Relaxed structures: P-3m1 Zr5Te6(10-11) on Fm-3m GeTe(100)

1 cell of Zr5Te6(10-11) on 8 of GeTe(100), with [1-210] along [010]; the film is strained by +1.0% and −4.4% in the plane and +0.5% along its normal. The learned potential PET-MAD placed the film on the substrate, for up to three pairs of terminations. DFT then relaxed up to 6 Å on each side of the interface, with the rest of the substrate held and the rest of the film rigid, and the same atoms of each slab alone.

The interface (64 Ge, 100 Te and 30 Zr atoms), relaxed in r2SCAN+rVV10:
194
Lattice="-8.4071 8.4071 0 -4.2036 -12.6107 0 0 0 50.4" pbc="T T F"
Te -4.203 -8.527 7.567
Te -8.406 -4.323 7.567
Te -4.203 -4.323 7.567
Te -8.406 -0.12 7.567
Te -4.203 -0.12 7.567
Te -8.406 4.084 7.567
Te -4.203 4.084 7.567
Te -8.406 8.288 7.567
Ge -6.304 -10.342 7.739
Ge -10.508 -6.139 7.739
Ge -6.304 -6.139 7.739
Ge -2.101 -6.139 7.739
Ge -10.508 -1.935 7.739
Ge -6.304 -1.935 7.739
Ge -2.101 -1.935 7.739
Ge -6.304 2.269 7.739
Ge -4.208 -12.519 10.402
Ge -8.411 -8.316 10.402
Ge -4.208 -8.316 10.402
Ge -8.411 -4.112 10.402
Ge -4.208 -4.112 10.402
Ge -8.411 0.091 10.402
Ge -4.208 0.092 10.402
Ge -8.411 4.295 10.402
Te -6.305 -6.406 10.521
Te -10.508 -2.202 10.521
Te -6.305 -2.202 10.521
Te -2.101 -2.202 10.521
Te -10.508 2.001 10.521
Te -6.305 2.001 10.521
Te -2.101 2.001 10.521
Te -6.305 6.205 10.521
Te -4.204 -8.407 13.544
Ge -6.305 -6.305 13.544
Ge -2.102 -6.305 13.544
Te -8.407 -4.204 13.544
Te -4.204 -4.204 13.544
Ge -10.509 -2.102 13.544
Ge -6.305 -2.102 13.544
Ge -2.102 -2.102 13.544
Te -8.407 0 13.544
Te -4.204 0 13.544
Te 0 0 13.544
Ge -6.305 2.102 13.544
Ge -2.102 2.102 13.544
Te -8.407 4.204 13.544
Te -4.204 4.204 13.544
Ge -6.305 6.305 13.544
Ge -4.204 -8.407 16.516
Te -6.305 -6.305 16.516
Te -2.102 -6.305 16.516
Ge -8.407 -4.204 16.516
Ge -4.204 -4.204 16.516
Te -10.509 -2.102 16.516
Te -6.305 -2.102 16.516
Te -2.102 -2.102 16.516
Ge -8.407 0 16.516
Ge -4.204 0 16.516
Ge 0 0 16.516
Te -6.305 2.102 16.516
Te -2.102 2.102 16.516
Ge -8.407 4.204 16.516
Ge -4.204 4.204 16.516
Te -6.305 6.305 16.516
Te -4.204 -8.407 19.488
Ge -6.305 -6.305 19.488
Ge -2.102 -6.305 19.488
Te -8.407 -4.204 19.488
Te -4.204 -4.204 19.488
Ge -10.509 -2.102 19.488
Ge -6.305 -2.102 19.488
Ge -2.102 -2.102 19.488
Te -8.407 0 19.488
Te -4.204 0 19.488
Te 0 0 19.488
Ge -6.305 2.102 19.488
Ge -2.102 2.102 19.488
Te -8.407 4.204 19.488
Te -4.204 4.204 19.488
Ge -6.305 6.305 19.488
Ge -4.204 -8.407 22.461
Te -6.305 -6.305 22.461
Te -2.102 -6.305 22.461
Ge -8.407 -4.204 22.461
Ge -4.204 -4.204 22.461
Te -10.509 -2.102 22.461
Te -6.305 -2.102 22.461
Te -2.102 -2.102 22.461
Ge -8.407 0 22.461
Ge -4.204 0 22.461
Ge 0 0 22.461
Te -6.305 2.102 22.461
Te -2.102 2.102 22.461
Ge -8.407 4.204 22.461
Ge -4.204 4.204 22.461
Te -6.305 6.305 22.461
Ge -2.084 -6.176 25.318
Ge -10.565 -6.097 25.328
Te -4.24 -8.448 25.407
Ge -6.358 -6.183 25.359
Te -8.4 -4.256 25.399
Te -8.422 4.169 25.449
Ge -6.406 -10.308 25.464
Te -12.601 -4.186 25.486
Ge -6.303 -2.03 25.497
Ge -2.072 -1.869 25.537
Te -4.233 -0.045 25.479
Te -4.244 4.191 25.457
Te -4.146 -4.306 25.558
Te -8.379 -0.154 25.564
Ge -6.327 2.305 25.572
Ge -10.697 -1.8 26.233
Ge -3.512 -8.895 28.225
Te -6.191 -6.426 28.237
Te -10.272 1.681 28.16
Ge -8.077 -4.356 28.322
Ge -4.013 -4.002 28.347
Ge -8.104 -0.008 28.333
Ge -4.255 0.258 28.263
Te -2.204 2.081 28.34
Te -2.153 -2.029 28.354
Ge -8.572 4.437 28.386
Te -6.344 2.059 28.489
Te -6.155 -2.39 28.555
Ge -12.381 -4.172 28.806
Te -6.598 6.261 28.839
Ge -7.727 -8.415 29.325
Zr -3.863 -6.401 30.113
Te -10.8 -2.626 30.519
Te -1.689 -4.541 30.907
Te -8.126 -5.328 31.007
Te -5.485 -8.587 31.179
Zr -10.78 -5.199 31.834
Zr -8.136 -7.891 32.078
Te -1.089 -0.827 32.28
Te -3.915 1.781 32.257
Te -4.995 -4.677 32.422
Te -7.65 -2.036 32.435
Te -6.769 4.572 32.418
Te -10.69 0.643 32.473
Zr -2.676 -2.996 33.068
Zr -6.095 0.235 33.096
Zr -8.692 2.655 33.11
Zr -10.27 -2.18 33.49
Zr -5.036 -7.238 33.708
Zr -7.663 -4.729 33.784
Te -4.723 -10.206 34.257
Zr -5.49 2.885 34.501
Zr -8.431 5.922 34.498
Zr -2.54 0.39 34.588
Te -10.456 -4.758 34.661
Te -4.551 -1.577 34.706
Te -7.701 -7.505 34.795
Te -1.796 -4.658 35.229
Zr -4.765 -4.378 35.338
Zr -7.299 -1.86 35.335
Te -7.655 1.1 35.275
Te -9.934 -1.333 36.386
Te -4.224 -6.996 36.513
Zr -6.036 -9.21 36.64
Zr -12.134 -3.116 36.62
Te -6.698 4.624 36.607
Te -7.271 -4.333 36.655
Te -1.337 -1.128 36.793
Te -4.046 1.595 36.803
Zr -6.702 2.09 37.892
Zr -9.23 4.663 37.876
Te -3.763 -3.446 38.071
Te -6.402 -0.895 38.122
Te -7.764 -7.467 38.355
Te -10.507 -4.847 38.474
Zr -3.023 -8.663 38.634
Te -9.558 1.917 38.607
Zr -5.624 -5.54 38.778
Zr -8.592 -2.667 38.764
Te -5.102 -10.553 39.072
Zr -3.803 2.568 39.488
Zr -6.232 5.001 39.539
Zr -0.497 -0.865 39.627
Zr -8.117 0.069 40.134
Zr -5.215 -2.541 40.313
Te -3.449 -0.239 40.289
Zr -3.009 -4.851 40.423
Te -6.279 2.186 40.791
Te -8.878 4.864 40.772
Te -4.502 -7.249 40.908
Te -7.339 -4.328 40.91
Te -10.165 -1.626 41.022
Zr -7.436 -7.215 41.086
Zr -10.207 -4.63 41.241
Zr -2.183 -1.816 42.109
Te -0.097 0.013 42.511
Te -5.587 5.504 42.594
Te -4.147 -3.681 42.861

The strained slab of P-3m1 Zr5Te6(10-11) alone (36 Te and 30 Zr atoms), relaxed in r2SCAN+rVV10:
66
Lattice="-8.4071 8.4071 0 -4.2036 -12.6107 0 0 0 25.6" pbc="T T F"
Te -9.785 3.854 6.559
Te -8.355 -5.227 6.832
Te -5.483 -8.139 6.931
Zr -3.352 -6.36 7.346
Zr -8.049 -7.7 8.169
Zr -10.699 -5.257 8.343
Te -3.807 1.894 8.426
Te -1.027 -0.931 8.501
Te -5.125 -4.644 8.649
Te -7.722 -1.955 8.591
Te -6.667 4.51 8.563
Zr -2.558 -3.362 8.981
Zr -8.841 2.754 9.134
Te -10.612 0.454 9.241
Zr -5.841 0.153 9.288
Zr -5.158 -7.322 9.809
Zr -7.778 -4.787 9.883
Zr -10.163 -2.393 9.938
Te -4.694 -10.256 10.372
Zr -5.435 2.859 10.68
Zr -8.411 5.756 10.652
Te -4.421 -1.72 10.755
Zr -2.588 0.429 10.758
Te -7.739 -7.543 10.943
Te -10.442 -4.948 11.091
Te -7.585 1.092 11.324
Te -1.845 -4.721 11.389
Zr -4.796 -4.437 11.537
Zr -7.246 -1.901 11.469
Te -9.886 -1.387 12.633
Te -4.259 -7.054 12.665
Zr -6.049 -9.26 12.806
Te -7.284 -4.384 12.82
Zr -12.146 -3.167 12.785
Te -6.71 4.574 12.773
Te -1.35 -1.179 12.959
Te -4.059 1.544 12.968
Zr -9.243 4.612 14.041
Zr -6.714 2.039 14.057
Te -3.776 -3.496 14.236
Te -6.415 -0.946 14.287
Te -7.776 -7.518 14.52
Te -10.519 -4.898 14.64
Zr -3.035 -8.714 14.8
Te -9.57 1.867 14.772
Zr -5.636 -5.591 14.943
Zr -8.604 -2.718 14.93
Te -5.115 -10.604 15.237
Zr -3.815 2.517 15.654
Zr -6.244 4.95 15.705
Zr -0.51 -0.916 15.792
Zr -8.13 0.018 16.299
Zr -5.227 -2.592 16.478
Te -3.462 -0.29 16.454
Zr -3.021 -4.902 16.588
Te -8.891 4.813 16.938
Te -6.291 2.135 16.956
Te -4.514 -7.3 17.073
Te -7.352 -4.379 17.075
Te -10.178 -1.677 17.187
Zr -7.449 -7.266 17.252
Zr -10.219 -4.681 17.407
Zr -2.196 -1.866 18.274
Te -0.109 -0.038 18.676
Te -5.6 5.453 18.76
Te -4.16 -3.732 19.026
